Relaxed structures from a DFT study of the aqueous cleavage of the Si-N bond of SiF3-NHSiH3 (a cluster model of silicon nitride) by NH2OH (by its O); 3 further explicit waters

They can include metastable forms and fragments. Learned potentials proposed many of the starting structures.

The reactants' complex (3 F, 13 H, 2 N, 4 O and 2 Si atoms, singlet), relaxed in B3LYP-D4 in a continuum of water:
24
pbc="F F F"
F 1.831 -1.066 -2.703
Si 2.158 -1.031 -1.145
F 3.365 -2.045 -0.905
F 2.816 0.404 -0.895
N 0.847 -1.414 -0.2
Si 0.744 -2.199 1.355
O 0.058 1.531 -1.926
N 0.409 2.323 -0.793
O -0.551 1.699 1.727
O -2.798 0.248 1.316
O -1.711 -0.352 -1.082
H -0.066 -1.079 -0.562
H -0.237 -3.308 1.292
H 0.31 -1.242 2.402
H 2.09 -2.719 1.686
H -0.643 0.911 -1.609
H 0.164 3.289 -1.033
H 1.432 2.295 -0.749
H -0.201 1.884 0.805
H 0.108 1.119 2.138
H -3.556 0.851 1.314
H -2.012 0.814 1.538
H -2.231 -0.159 -0.259
H -2.326 -0.756 -1.712

The products' complex (3 F, 13 H, 2 N, 4 O and 2 Si atoms, singlet), relaxed in B3LYP-D4 in a continuum of water:
24
pbc="F F F"
F 2.764 0.341 -0.715
Si 2.074 0.904 0.716
F 1.324 1.319 2.169
F 3.485 0.649 1.503
N -0.455 0.607 -2.113
Si -1.823 1.278 -1.249
O 0.937 -0.398 0.69
N 0.792 -1.238 -0.42
O -1.148 -2.953 0.594
O -1.364 -0.772 2.282
O 1.784 2.376 0.017
H -0.691 0.139 -2.992
H -2.603 2.27 -2.036
H -1.308 1.933 -0.027
H -2.716 0.15 -0.891
H -1.374 -2.284 1.284
H 0.143 -2.01 -0.119
H 1.701 -1.617 -0.719
H -0.839 -3.73 1.085
H -0.569 -0.435 1.821
H 1.318 3.007 0.585
H 0.294 1.275 -2.314
H 0.341 -0.664 -1.203
H -2.069 -0.147 2.055

An intermediate (3 F, 13 H, 2 N, 4 O and 2 Si atoms, singlet), relaxed in B3LYP-D4 in a continuum of water:
24
pbc="F F F"
F 1.289 3.158 -0.335
Si 0.651 1.654 -0.229
F 0.655 1.77 1.473
F 0.803 1.476 -1.919
N -1.039 1.392 -0.257
Si -2.142 1.351 1.078
O 1.835 0.392 -0.161
N 2.183 -0.215 1.047
O 0.178 -1.947 1.516
O -1.149 -2.147 -0.831
O 0.184 -1.003 -2.947
H -1.454 1.236 -1.174
H -3.494 1.113 0.512
H -2.172 2.627 1.838
H -1.847 0.263 2.045
H 0.463 -0.115 -2.644
H 2.282 0.48 1.802
H 1.432 -0.933 1.312
H -0.454 -1.537 2.128
H 3.085 -0.687 0.902
H -0.315 -2.027 0.655
H -1.324 -3.067 -1.078
H -0.658 -1.76 -1.598
H 1.011 -1.473 -3.135

An intermediate (3 F, 13 H, 2 N, 4 O and 2 Si atoms, singlet), relaxed in B3LYP-D4 in a continuum of water:
24
pbc="F F F"
F -0.46 -2.763 0.997
Si -0.29 -1.205 0.366
F 0.356 -1.783 -1.084
F -1.167 -0.536 1.682
N -2.065 -1.457 -0.488
Si -2.713 -0.112 -1.498
O -0.239 0.439 -0.412
N -0.189 1.552 0.42
O 1.24 -0.926 1.115
O 3.342 -0.035 -0.266
O 2.392 2.474 0.137
H -2.732 -1.676 0.261
H -4.053 -0.552 -1.958
H -2.868 1.094 -0.663
H -1.837 0.079 -2.667
H -0.852 2.26 0.073
H -0.471 1.296 1.381
H 0.788 1.96 0.412
H 2.791 2.857 0.934
H 1.434 -1.53 1.844
H 2.598 -0.449 0.254
H 4.153 -0.277 0.206
H -2.014 -2.315 -1.048
H 2.855 1.606 0.002

An intermediate (3 F, 13 H, 2 N, 4 O and 2 Si atoms, singlet), relaxed in B3LYP-D4 in a continuum of water:
24
pbc="F F F"
F -1.264 2.38 2.633
Si -0.425 1.373 1.608
F -0.036 2.579 0.586
F 0.782 1.12 2.664
N -1.724 0.307 1.373
Si -3.336 0.464 2.015
O 0.604 0.215 0.416
N 1.979 0.491 0.155
O 1.017 -2.132 -3.037
O -0.494 -0.322 -1.775
O 3.199 -1.196 -1.735
H -1.57 -0.54 0.826
H -3.986 1.726 1.584
H -4.11 -0.684 1.481
H -3.364 0.412 3.497
H 0.158 -0.034 -0.501
H 2.046 1.494 -0.054
H 2.449 0.343 1.053
H 1.121 -1.96 -3.985
H 1.877 -1.854 -2.623
H -1.377 -0.691 -1.616
H 0.009 -1.016 -2.289
H 3.677 -1.866 -1.223
H 2.767 -0.61 -1.055

An intermediate (3 F, 13 H, 2 N, 4 O and 2 Si atoms, singlet), relaxed in B3LYP-D4 in a continuum of water:
24
pbc="F F F"
F -2.356 -0.5 1.889
Si -1.401 -0.047 0.646
F -1.811 -0.719 -0.779
F -2.327 1.302 0.352
N -0.296 -1.586 1.003
Si 0.783 -1.514 2.454
O 0.01 0.803 0.899
N 0.144 2.204 0.641
O 1.397 -1.808 -1.264
O -0.164 2.456 -2.079
O 0.562 0.032 -3.103
H 0.311 -1.726 0.159
H 0.133 -0.696 3.495
H 2.075 -0.951 2.023
H 0.952 -2.907 2.925
H -0.48 2.69 1.294
H 1.096 2.407 0.957
H -0.084 2.437 -1.08
H -0.898 -2.418 1.045
H 1.105 -1.123 -1.918
H 2.298 -1.551 -1.018
H -1.102 2.626 -2.253
H 0.27 0.901 -2.724
H -0.216 -0.313 -3.565

An intermediate (3 F, 13 H, 2 N, 4 O and 2 Si atoms, singlet), relaxed in B3LYP-D4 in a continuum of water:
24
pbc="F F F"
F -1.764 0.195 -0.734
Si -0.441 0.656 0.234
F 0.105 1.705 -0.96
F -1.31 1.845 1.027
N 1.124 1.18 1.294
Si 1.24 0.484 2.959
O -0.87 -0.492 1.503
N -0.759 -1.875 1.179
O -1.821 0.151 -3.459
O 0.606 -0.666 -0.508
O 0.655 -0.929 -3.089
H 1.968 0.939 0.761
H 1.442 -0.972 2.863
H 2.451 1.098 3.558
H 0.058 0.886 3.739
H 1.138 2.206 1.343
H -0.388 -2.331 2.018
H -1.711 -2.229 1.046
H -1.85 1.045 -3.834
H -1.9 0.277 -2.49
H 0.637 -0.763 -1.52
H 0.236 -1.516 -0.074
H -0.199 -0.509 -3.369
H 1.353 -0.386 -3.487

An intermediate (3 F, 13 H, 2 N, 4 O and 2 Si atoms, singlet), relaxed in B3LYP-D4 in a continuum of water:
24
pbc="F F F"
F -0.748 -2.7 -0.026
Si -0.395 -1.093 0.385
F -0.518 -1.467 2.031
F -0.057 -0.735 -1.246
N -2.04 -0.403 0.278
Si -3.158 -0.263 1.575
O 0.378 0.487 0.889
N -0.088 1.581 0.172
O 1.449 -1.71 0.521
O 1.777 1.792 -1.96
O 3.216 -0.208 -0.69
H -2.473 -0.485 -0.642
H -4.405 0.365 1.058
H -2.62 0.606 2.655
H -3.56 -1.548 2.217
H 0.486 1.735 -0.688
H -1.087 1.398 -0.072
H 2.232 2.642 -2.076
H 1.553 -2.625 0.213
H 2.13 -1.148 0.026
H 1.463 1.55 -2.846
H -0.035 2.416 0.768
H 2.754 0.501 -1.198
H 3.746 -0.689 -1.344
